Relaxed structures: Si0.5Ge0.5/Si0.5Ge0.375Sn0.125 on Si0.5Ge0.5(001)

Each layer is strained to the substrate's lattice, and an alloy is one quasirandom cell.

A superlattice of the two layers (Ge41Si48Sn7), relaxed in r2SCAN:
96
Lattice="7.8362 0 0 0 7.8362 0 0 0 33.7441" pbc="T T T"
Ge 0.021 0.005 0.697
Si 7.827 3.891 0.731
Ge 3.913 0.108 0.8
Si 3.942 3.798 0.818
Si 1.948 0.016 2.139
Si 5.902 0.026 2.113
Si 1.953 3.883 2.081
Si 5.899 3.871 2.105
Si 1.987 5.853 3.411
Ge 5.858 5.863 3.449
Ge 1.95 1.967 3.513
Si 5.885 1.955 3.471
Si 3.954 1.979 4.828
Ge 0.043 5.842 4.83
Si 3.885 5.845 4.812
Ge 7.794 1.982 4.9
Si 3.921 3.916 6.172
Ge 3.918 7.828 6.177
Si 7.835 3.928 6.255
Ge 0.001 7.816 6.262
Ge 1.98 3.889 7.589
Ge 5.857 3.956 7.592
Ge 1.982 0.026 7.65
Ge 5.854 7.797 7.654
Si 1.989 1.974 9.023
Ge 5.847 1.976 9.027
Ge 1.99 5.861 9.026
Si 5.842 5.858 9.031
Ge 0.035 1.988 10.409
Si 3.885 1.989 10.4
Si 3.944 5.848 10.395
Ge 7.803 5.851 10.403
Si 3.907 3.927 11.745
Ge 3.917 7.83 11.749
Si 0.005 3.926 11.81
Ge 7.83 7.833 11.831
Si 5.852 3.893 13.082
Si 1.978 3.97 13.118
Si 5.842 0.03 13.174
Si 1.986 7.794 13.162
Ge 2.009 1.974 14.446
Si 5.82 2.001 14.474
Ge 5.831 5.842 14.478
Si 1.995 5.872 14.537
Ge 7.82 1.994 15.778
Si 3.922 2.015 15.878
Si 3.916 5.84 15.921
Ge 7.83 5.862 15.879
Ge 3.999 0.029 17.214
Ge 7.749 0.061 17.203
Ge 0.011 3.875 17.291
Si 3.892 3.906 17.297
Si 5.886 0.145 18.64
Ge 5.85 3.792 18.66
Ge 1.964 3.907 18.758
Sn 1.943 7.835 18.765
Sn 5.974 5.919 20.077
Si 5.89 1.936 20.156
Si 1.84 5.776 20.217
Ge 1.96 2.041 20.311
Si 7.785 1.97 21.59
Ge 3.989 1.966 21.667
Si 0.067 5.864 21.7
Sn 3.84 5.877 21.721
Si 0.01 0.037 22.984
Si 7.798 3.882 22.98
Si 3.92 0.104 23.164
Si 3.966 3.822 23.153
Si 5.927 0.011 24.41
Si 1.919 0.056 24.4
Ge 1.918 3.866 24.396
Si 5.931 3.915 24.41
Si 5.989 5.868 25.706
Ge 5.922 1.98 25.819
Ge 1.852 5.911 25.753
Ge 1.914 1.93 25.857
Ge 3.914 1.998 27.25
Si 7.834 1.966 27.217
Sn 3.969 5.858 27.249
Si 7.784 5.875 27.193
Ge 7.741 0.024 28.552
Ge 0.003 3.897 28.594
Ge 4.022 0.113 28.742
Si 3.894 3.823 28.77
Si 5.946 0.158 30.092
Ge 5.893 3.77 30.053
Ge 1.92 3.9 30.137
Sn 1.901 7.818 30.18
Sn 5.986 5.894 31.478
Si 5.946 1.953 31.6
Si 1.825 5.75 31.624
Ge 1.909 2.045 31.702
Ge 3.971 1.994 33.013
Si 7.803 1.997 33.068
Si 0.062 5.816 33.12
Sn 3.842 5.835 33.105
